Relaxed surfaces of Al3Ir3WSi2 (Cmmm)

Miller indices refer to the conventional cell with roughly a = 25.9 Å, b = 4.3 Å, c = 4.3 Å. A slab's termination, or an adsorbate's site, needn't be the most stable one. Unless it was free, the lattice is the bulk crystal's, which may come from another functional.

A (001) slab (12 Al, 12 Ir, 8 Si and 4 W atoms), relaxed in r2SCAN with the first 18 atoms held:
36
Lattice="4.339 0 0 -2.1695 12.8964 0 0 0 21.2701" pbc="T T F"
Al 0 0 9.547
Ir 2.169 1.466 9.547
Al 0 2.909 9.547
Ir 2.169 4.538 9.547
Si 0 5.69 9.547
Si 2.169 7.206 9.547
Ir 0 8.358 9.547
Al 2.169 9.988 9.547
Ir 0 11.43 9.547
Al 2.169 0 11.723
Ir 0 1.476 11.723
Al 2.169 2.918 11.723
W 0 4.561 11.723
Si 2.169 5.776 11.723
Si 0 7.12 11.723
W 2.169 8.336 11.723
Al 0 9.978 11.723
Ir 2.169 11.42 11.723
Si 2.17 5.801 7.245
Si 0 7.095 7.245
Al 2.169 0 7.284
Al 2.17 2.797 7.298
Al 0 10.1 7.298
W 0 4.512 7.37
W 2.169 8.384 7.37
Ir 0.001 1.467 7.527
Ir 2.169 11.429 7.527
Ir 2.17 1.489 13.747
Ir 0 11.407 13.747
Ir 2.17 4.556 13.812
Ir 0 8.34 13.812
Al 0 0 13.942
Al 0 2.886 14.015
Si 0 5.695 13.991
Si 2.17 7.201 13.991
Al 2.169 10.01 14.015

A (001) slab (12 Al, 12 Ir, 8 Si and 4 W atoms), relaxed in r2SCAN with the first 18 atoms held:
36
Lattice="4.339 0 0 -2.1695 12.8964 0 0 0 21.2701" pbc="T T F"
Al 2.169 0 6.034
Al 2.17 2.797 6.048
Si 2.17 5.801 5.995
Si 0 7.095 5.995
Al 0 10.1 6.048
W 0 4.512 6.12
W 2.169 8.384 6.12
Ir 0.001 1.467 6.277
Ir 2.169 11.429 6.277
Al 0 0 8.297
Ir 2.169 1.466 8.297
Al 0 2.909 8.297
Ir 2.169 4.538 8.297
Si 0 5.69 8.297
Si 2.169 7.206 8.297
Ir 0 8.358 8.297
Al 2.169 9.988 8.297
Ir 0 11.43 8.297
Al 2.169 0 10.424
Ir 0 1.501 10.381
Al 2.169 2.928 10.449
Al 0 9.969 10.449
Ir 2.169 11.395 10.381
W 0 4.567 10.481
Si 2.169 5.792 10.54
Si 0 7.105 10.54
W 2.169 8.329 10.481
Ir 2.17 1.479 12.447
Ir 0 11.418 12.447
Al 0 0 12.62
Ir 2.17 4.528 12.576
Ir 0 8.368 12.576
Al 0 2.864 12.743
Al 2.169 10.032 12.743
Si 0 5.67 12.773
Si 2.17 7.227 12.773

A (001) slab (12 Al, 12 Ir, 8 Si and 4 W atoms), relaxed in r2SCAN with the first 18 atoms held:
36
Lattice="4.339 0 0 -2.1695 12.8964 0 0 0 21.2701" pbc="T T F"
Al 0 2.886 6.005
Si 0 5.695 6.029
Si 2.17 7.201 6.029
Al 2.169 10.01 6.005
Al 0 0 6.078
Ir 2.17 4.556 6.208
Ir 0 8.34 6.208
Ir 2.17 1.489 6.273
Ir 0 11.407 6.273
Al 2.169 0 8.297
Ir 0 1.476 8.297
Al 2.169 2.918 8.297
W 0 4.561 8.297
Si 2.169 5.776 8.297
Si 0 7.12 8.297
W 2.169 8.336 8.297
Al 0 9.978 8.297
Ir 2.169 11.42 8.297
Al 0 0 10.403
Ir 2.169 1.479 10.376
Ir 0 11.418 10.376
Al 0 2.921 10.464
Ir 2.169 4.597 10.476
Si 0 5.69 10.533
Si 2.169 7.207 10.533
Ir 0 8.3 10.476
Al 2.169 9.976 10.464
Ir 0.001 1.452 12.437
Ir 2.169 11.444 12.437
Al 2.169 0 12.671
Al 2.17 2.779 12.675
W 0 4.502 12.668
W 2.169 8.395 12.668
Al 0 10.118 12.675
Si 2.17 5.799 12.818
Si 0 7.098 12.818

A (001) slab with CO added as an adsorbate (24 Al, 1 C, 24 Ir, 1 O, 16 Si and 8 W atoms), relaxed in r2SCAN with the first 36 atoms held:
74
Lattice="8.678 0 0 -2.1695 12.8964 0 0 0 21.2701" pbc="T T F"
Al 0 2.886 6.005
Al 4.339 2.886 6.005
Si 0 5.695 6.029
Si 4.339 5.695 6.029
Si 2.17 7.201 6.029
Si 6.509 7.201 6.029
Al 2.169 10.01 6.005
Al 6.508 10.01 6.005
Al 0 0 6.078
Al 4.339 0 6.078
Ir 2.17 4.556 6.208
Ir 6.509 4.556 6.208
Ir 0 8.34 6.208
Ir 4.339 8.34 6.208
Ir 2.17 1.489 6.273
Ir 6.509 1.489 6.273
Ir 0 11.407 6.273
Ir 4.339 11.407 6.273
Al 2.169 0 8.297
Al 6.508 0 8.297
Ir 0 1.476 8.297
Ir 4.339 1.476 8.297
Al 2.169 2.918 8.297
Al 6.508 2.918 8.297
W 0 4.561 8.297
W 4.339 4.561 8.297
Si 2.169 5.776 8.297
Si 6.508 5.776 8.297
Si 0 7.12 8.297
Si 4.339 7.12 8.297
W 2.169 8.336 8.297
W 6.508 8.336 8.297
Al 0 9.978 8.297
Al 4.339 9.978 8.297
Ir 2.169 11.42 8.297
Ir 6.508 11.42 8.297
Al 4.336 0.017 10.388
Ir 2.164 1.48 10.378
Ir 6.512 1.476 10.376
Al 6.505 9.971 10.439
Ir -0.005 11.417 10.376
Ir 4.343 11.423 10.375
Al -2.167 12.892 10.413
Al -0.004 2.923 10.464
Al 4.342 2.918 10.464
Ir 2.167 4.593 10.482
Ir 6.509 4.595 10.462
Si -0.007 5.685 10.534
Si 4.343 5.684 10.533
Si 2.171 7.16 10.512
Si 6.506 7.216 10.527
Ir 0.027 8.3 10.513
Ir 4.311 8.293 10.491
Al 2.174 10.001 10.455
Ir 4.332 1.45 12.442
Ir 0 1.454 12.436
Ir 6.505 11.379 12.44
Ir 2.16 11.507 12.409
Al 6.531 0.001 12.672
Al 2.17 2.797 12.682
Al 6.503 2.756 12.698
W -0.029 4.506 12.67
W 4.363 4.479 12.661
W 2.199 8.382 12.723
W 6.469 8.422 12.653
Al 0.047 10.086 12.667
Al 4.28 10.145 12.695
Al -0.031 12.893 12.672
Si 2.174 5.723 12.793
Si 6.497 5.8 12.817
Si -0.04 7.114 12.797
Si 4.353 7.059 12.833
C 1.883 8.303 14.698
O 1.729 8.217 15.837

A (001) slab with CO added as an adsorbate (24 Al, 1 C, 24 Ir, 1 O, 16 Si and 8 W atoms), relaxed in r2SCAN with the first 36 atoms held:
74
Lattice="8.678 0 0 -2.1695 12.8964 0 0 0 21.2701" pbc="T T F"
Al 0 2.886 6.005
Al 4.339 2.886 6.005
Si 0 5.695 6.029
Si 4.339 5.695 6.029
Si 2.17 7.201 6.029
Si 6.509 7.201 6.029
Al 2.169 10.01 6.005
Al 6.508 10.01 6.005
Al 0 0 6.078
Al 4.339 0 6.078
Ir 2.17 4.556 6.208
Ir 6.509 4.556 6.208
Ir 0 8.34 6.208
Ir 4.339 8.34 6.208
Ir 2.17 1.489 6.273
Ir 6.509 1.489 6.273
Ir 0 11.407 6.273
Ir 4.339 11.407 6.273
Al 2.169 0 8.297
Al 6.508 0 8.297
Ir 0 1.476 8.297
Ir 4.339 1.476 8.297
Al 2.169 2.918 8.297
Al 6.508 2.918 8.297
W 0 4.561 8.297
W 4.339 4.561 8.297
Si 2.169 5.776 8.297
Si 6.508 5.776 8.297
Si 0 7.12 8.297
Si 4.339 7.12 8.297
W 2.169 8.336 8.297
W 6.508 8.336 8.297
Al 0 9.978 8.297
Al 4.339 9.978 8.297
Ir 2.169 11.42 8.297
Ir 6.508 11.42 8.297
Al 0.001 0.002 10.391
Ir 2.233 1.477 10.405
Ir 6.445 1.476 10.404
Al 2.17 9.967 10.432
Ir 0.004 11.419 10.378
Ir 4.335 11.42 10.378
Al 2.169 12.874 10.423
Al 0 2.922 10.458
Al 4.339 2.948 10.479
Ir 2.171 4.595 10.478
Ir 6.507 4.59 10.477
Si -0.001 5.695 10.529
Si 4.34 5.702 10.528
Si 2.168 7.213 10.528
Si 6.51 7.206 10.53
Ir -0.002 8.308 10.474
Ir 4.341 8.306 10.474
Al 6.507 9.972 10.46
Ir -0.002 1.446 12.419
Ir 2.169 11.366 12.428
Ir 6.51 11.45 12.431
Al 2.13 2.825 12.62
Al 6.547 2.835 12.616
Al -0.028 12.866 12.612
Al 4.366 12.867 12.61
Ir 4.339 1.44 12.676
W 0.006 4.523 12.666
W 4.334 4.525 12.661
W 2.172 8.413 12.66
W 6.506 8.385 12.67
Al -0.024 10.088 12.688
Al 4.364 10.089 12.684
Si 2.167 5.812 12.812
Si 6.513 5.805 12.812
Si 0.009 7.121 12.817
Si 4.33 7.109 12.824
C 4.343 1.359 14.526
O 4.347 1.311 15.675

A (010) slab (24 Al, 24 Ir, 16 Si and 8 W atoms), relaxed in r2SCAN:
72
Lattice="4.3534 0 0 0 25.7928 0 0 0 21.2485" pbc="T T F"
Si 2.177 5.825 7.192
Si 2.177 19.968 7.192
Al 2.177 0 7.283
Al 2.177 2.836 7.275
W 0 4.602 7.276
Si 0 7.246 7.279
Al 0 10.02 7.341
Al 0 15.772 7.341
Si 0 18.547 7.279
W 0 21.19 7.276
Al 2.177 22.957 7.275
Ir 0 1.491 7.481
Ir 2.177 8.409 7.512
Al 0 12.896 7.467
Ir 2.177 17.384 7.512
Ir 0 24.302 7.481
Ir 2.177 11.413 7.617
Ir 2.177 14.38 7.617
Al 0 2.979 9.437
Al 0 22.814 9.437
Al 0 0 9.483
Ir 2.177 1.49 9.533
Ir 2.177 4.632 9.484
Si 0 5.805 9.462
Si 2.177 7.18 9.515
Si 2.177 18.613 9.515
Si 0 19.988 9.462
Ir 2.177 21.161 9.484
Ir 2.177 24.303 9.533
W 0 8.332 9.603
Al 2.177 9.982 9.619
Al 2.177 12.896 9.621
Al 2.177 15.811 9.619
W 0 17.461 9.603
Ir 0 11.382 9.694
Ir 0 14.411 9.694
Al 2.177 0 11.628
Ir 0 1.514 11.554
Al 2.177 2.915 11.63
W 0 4.564 11.645
W 0 21.228 11.645
Al 2.177 22.878 11.63
Ir 0 24.278 11.554
Si 2.177 5.717 11.734
Ir 2.177 11.407 11.715
Ir 2.177 14.386 11.715
Si 2.177 20.076 11.734
Si 0 7.091 11.787
Ir 2.177 8.264 11.765
Al 0 9.917 11.812
Al 0 12.896 11.766
Al 0 15.875 11.812
Ir 2.177 17.528 11.765
Si 0 18.702 11.787
Ir 2.177 1.484 13.632
Ir 2.177 24.309 13.632
Ir 2.177 4.488 13.736
Ir 2.177 21.305 13.736
Al 0 0 13.781
Ir 0 11.406 13.767
Ir 0 14.387 13.767
Al 0 2.876 13.907
Al 0 22.917 13.907
Si 0 5.65 13.97
W 0 8.294 13.972
Al 2.177 10.061 13.973
Al 2.177 12.896 13.965
Al 2.177 15.732 13.973
W 0 17.499 13.972
Si 0 20.142 13.97
Si 2.177 7.072 14.057
Si 2.177 18.721 14.057

A (010) slab with CO added as an adsorbate (48 Al, 1 C, 48 Ir, 1 O, 32 Si and 16 W atoms), relaxed in r2SCAN with the first 72 atoms held:
146
Lattice="8.7067 0 0 0 25.7928 0 0 0 21.2485" pbc="T T F"
Si 2.177 5.825 5.942
Si 6.53 5.825 5.942
Si 2.177 19.968 5.942
Si 6.53 19.968 5.942
Al 2.177 0 6.033
Al 6.53 0 6.033
Al 2.177 2.836 6.025
Al 6.53 2.836 6.025
W 0 4.602 6.026
W 4.353 4.602 6.026
Si 0 7.246 6.029
Si 4.353 7.246 6.029
Si 0 18.547 6.029
Si 4.353 18.547 6.029
W 0 21.19 6.026
W 4.353 21.19 6.026
Al 2.177 22.957 6.025
Al 6.53 22.957 6.025
Al 0 10.02 6.091
Al 4.353 10.02 6.091
Al 0 15.772 6.091
Al 4.353 15.772 6.091
Ir 0 1.491 6.231
Ir 4.353 1.491 6.231
Al 0 12.896 6.217
Al 4.353 12.896 6.217
Ir 0 24.302 6.231
Ir 4.353 24.302 6.231
Ir 2.177 8.409 6.262
Ir 6.53 8.409 6.262
Ir 2.177 17.384 6.262
Ir 6.53 17.384 6.262
Ir 2.177 11.413 6.367
Ir 6.53 11.413 6.367
Ir 2.177 14.38 6.367
Ir 6.53 14.38 6.367
Al 0 0 8.233
Al 4.353 0 8.233
Al 0 2.979 8.187
Al 4.353 2.979 8.187
Ir 2.177 4.632 8.234
Ir 6.53 4.632 8.234
Si 0 5.805 8.212
Si 4.353 5.805 8.212
Si 0 19.988 8.212
Si 4.353 19.988 8.212
Ir 2.177 21.161 8.234
Ir 6.53 21.161 8.234
Al 0 22.814 8.187
Al 4.353 22.814 8.187
Ir 2.177 1.49 8.283
Ir 6.53 1.49 8.283
Si 2.177 7.18 8.265
Si 6.53 7.18 8.265
Si 2.177 18.613 8.265
Si 6.53 18.613 8.265
Ir 2.177 24.303 8.283
Ir 6.53 24.303 8.283
W 0 8.332 8.353
W 4.353 8.332 8.353
Al 2.177 9.982 8.369
Al 6.53 9.982 8.369
Ir 0 11.382 8.444
Ir 4.353 11.382 8.444
Al 2.177 12.896 8.371
Al 6.53 12.896 8.371
Ir 0 14.411 8.444
Ir 4.353 14.411 8.444
Al 2.177 15.811 8.369
Al 6.53 15.811 8.369
W 0 17.461 8.353
W 4.353 17.461 8.353
Ir 0 1.513 10.303
Ir 4.353 1.513 10.303
Ir 0 24.283 10.303
Ir 4.353 24.279 10.304
Al 2.178 0 10.378
Al 6.529 0 10.378
Al 2.176 2.914 10.383
Al 6.53 2.914 10.383
W 0 4.563 10.396
W 4.353 4.562 10.395
W 0.001 21.229 10.397
W 4.353 21.245 10.386
Al 2.171 22.88 10.385
Al 6.535 22.881 10.382
Si 2.177 5.713 10.485
Si 6.529 5.713 10.484
Si 0 7.088 10.536
Si 4.353 7.087 10.536
Ir 2.177 8.263 10.515
Ir 6.529 8.262 10.514
Ir 2.172 11.408 10.468
Ir 6.534 11.408 10.468
Al 0 12.904 10.53
Al 4.353 12.88 10.492
Ir 2.171 14.387 10.465
Ir 6.535 14.383 10.465
Al 8.705 15.882 10.539
Ir 2.204 17.535 10.549
Ir 6.504 17.542 10.544
Si 0 18.704 10.534
Si 4.355 18.747 10.494
Si 2.176 20.087 10.489
Si 6.531 20.09 10.487
Al 0 9.915 10.557
Al 4.353 9.916 10.567
Al 4.356 15.844 10.572
Ir 2.176 1.479 12.385
Ir 6.531 1.48 12.385
Ir 2.177 24.311 12.385
Ir 6.53 24.311 12.384
Al -0.001 0 12.534
Al 4.354 0 12.533
Ir 2.176 4.487 12.491
Ir 6.531 4.487 12.491
Ir 4.351 11.419 12.518
Ir 8.706 11.4 12.516
Ir 4.348 14.294 12.5
Ir 8.703 14.461 12.524
Ir 2.175 21.299 12.497
Ir 6.532 21.307 12.494
Al 0 2.874 12.66
Al 4.353 2.873 12.658
Si 0 5.649 12.718
Si 4.353 5.649 12.717
W 4.355 8.281 12.723
W 8.704 8.292 12.716
Al 2.189 10.054 12.723
Al 6.515 10.058 12.725
Al 2.135 12.895 12.727
Al 6.566 12.892 12.727
Al 2.235 15.732 12.722
Al 6.463 15.706 12.735
W 8.692 17.461 12.707
Si 0 20.14 12.727
Si 4.353 20.168 12.693
Al 0.001 22.919 12.66
Al 4.353 22.921 12.67
Si 2.173 7.073 12.806
Si 6.533 7.068 12.807
W 4.367 17.508 12.787
Si 2.154 18.713 12.81
Si 6.548 18.746 12.816
C 4.258 17.43 14.788
O 4.203 17.419 15.937

A (010) slab with CO added as an adsorbate (48 Al, 1 C, 48 Ir, 1 O, 32 Si and 16 W atoms), relaxed in r2SCAN with the first 72 atoms held:
146
Lattice="8.7067 0 0 0 25.7928 0 0 0 21.2485" pbc="T T F"
Si 2.177 5.825 5.942
Si 6.53 5.825 5.942
Si 2.177 19.968 5.942
Si 6.53 19.968 5.942
Al 2.177 0 6.033
Al 6.53 0 6.033
Al 2.177 2.836 6.025
Al 6.53 2.836 6.025
W 0 4.602 6.026
W 4.353 4.602 6.026
Si 0 7.246 6.029
Si 4.353 7.246 6.029
Si 0 18.547 6.029
Si 4.353 18.547 6.029
W 0 21.19 6.026
W 4.353 21.19 6.026
Al 2.177 22.957 6.025
Al 6.53 22.957 6.025
Al 0 10.02 6.091
Al 4.353 10.02 6.091
Al 0 15.772 6.091
Al 4.353 15.772 6.091
Ir 0 1.491 6.231
Ir 4.353 1.491 6.231
Al 0 12.896 6.217
Al 4.353 12.896 6.217
Ir 0 24.302 6.231
Ir 4.353 24.302 6.231
Ir 2.177 8.409 6.262
Ir 6.53 8.409 6.262
Ir 2.177 17.384 6.262
Ir 6.53 17.384 6.262
Ir 2.177 11.413 6.367
Ir 6.53 11.413 6.367
Ir 2.177 14.38 6.367
Ir 6.53 14.38 6.367
Al 0 0 8.233
Al 4.353 0 8.233
Al 0 2.979 8.187
Al 4.353 2.979 8.187
Ir 2.177 4.632 8.234
Ir 6.53 4.632 8.234
Si 0 5.805 8.212
Si 4.353 5.805 8.212
Si 0 19.988 8.212
Si 4.353 19.988 8.212
Ir 2.177 21.161 8.234
Ir 6.53 21.161 8.234
Al 0 22.814 8.187
Al 4.353 22.814 8.187
Ir 2.177 1.49 8.283
Ir 6.53 1.49 8.283
Si 2.177 7.18 8.265
Si 6.53 7.18 8.265
Si 2.177 18.613 8.265
Si 6.53 18.613 8.265
Ir 2.177 24.303 8.283
Ir 6.53 24.303 8.283
W 0 8.332 8.353
W 4.353 8.332 8.353
Al 2.177 9.982 8.369
Al 6.53 9.982 8.369
Ir 0 11.382 8.444
Ir 4.353 11.382 8.444
Al 2.177 12.896 8.371
Al 6.53 12.896 8.371
Ir 0 14.411 8.444
Ir 4.353 14.411 8.444
Al 2.177 15.811 8.369
Al 6.53 15.811 8.369
W 0 17.461 8.353
W 4.353 17.461 8.353
Ir 0 1.515 10.304
Ir 4.353 1.513 10.303
Ir 0 24.283 10.304
Ir 4.353 24.283 10.304
Al 2.177 0.001 10.377
Al 6.53 0.001 10.377
Al 2.176 2.915 10.38
Al 6.53 2.915 10.38
W 0 4.564 10.397
W 4.353 4.559 10.394
W 0 21.238 10.39
W 4.354 21.234 10.392
Al 2.178 22.881 10.381
Al 6.529 22.881 10.381
Si 2.178 5.712 10.485
Si 6.529 5.712 10.485
Si 0 7.087 10.533
Si 4.353 7.084 10.536
Ir 2.177 8.263 10.514
Ir 6.53 8.263 10.514
Al 0 9.901 10.537
Ir 2.172 11.405 10.47
Ir 6.535 11.405 10.47
Al 0 12.875 10.526
Al 4.354 12.901 10.503
Ir 2.115 14.386 10.491
Ir 6.592 14.386 10.492
Ir 2.175 17.527 10.515
Ir 6.532 17.527 10.515
Si 0 18.716 10.536
Si 4.354 18.71 10.532
Si 2.176 20.086 10.482
Si 6.531 20.085 10.481
Al 4.354 9.91 10.564
Al 0 15.904 10.583
Al 4.354 15.877 10.554
Ir 2.177 1.482 12.383
Ir 6.53 1.482 12.383
Ir 2.176 24.314 12.383
Ir 6.531 24.314 12.383
Al 0 0.002 12.535
Al 4.353 0.003 12.534
Ir 2.175 4.484 12.491
Ir 6.532 4.484 12.491
Ir 0.001 11.344 12.506
Ir 4.352 11.418 12.515
Ir 4.351 14.382 12.5
Ir 2.179 21.31 12.49
Ir 6.529 21.31 12.49
Al 0 2.872 12.661
Al 4.353 2.873 12.66
Si 0 5.643 12.722
Si 4.354 5.645 12.719
W 0.001 8.297 12.714
W 4.353 8.271 12.721
Al 2.2 10.027 12.72
Al 6.507 10.029 12.721
Al 2.214 12.873 12.671
Al 6.493 12.875 12.674
Ir 0.004 14.364 12.739
Al 2.212 15.778 12.672
Al 6.495 15.773 12.677
W 0 17.533 12.718
W 4.354 17.52 12.716
Si 0.001 20.156 12.712
Si 4.354 20.151 12.713
Al 0 22.923 12.661
Al 4.354 22.924 12.658
Si 2.168 7.068 12.806
Si 6.539 7.069 12.806
Si 2.181 18.739 12.805
Si 6.527 18.739 12.805
C 0.017 14.296 14.591
O 0.022 14.262 15.741
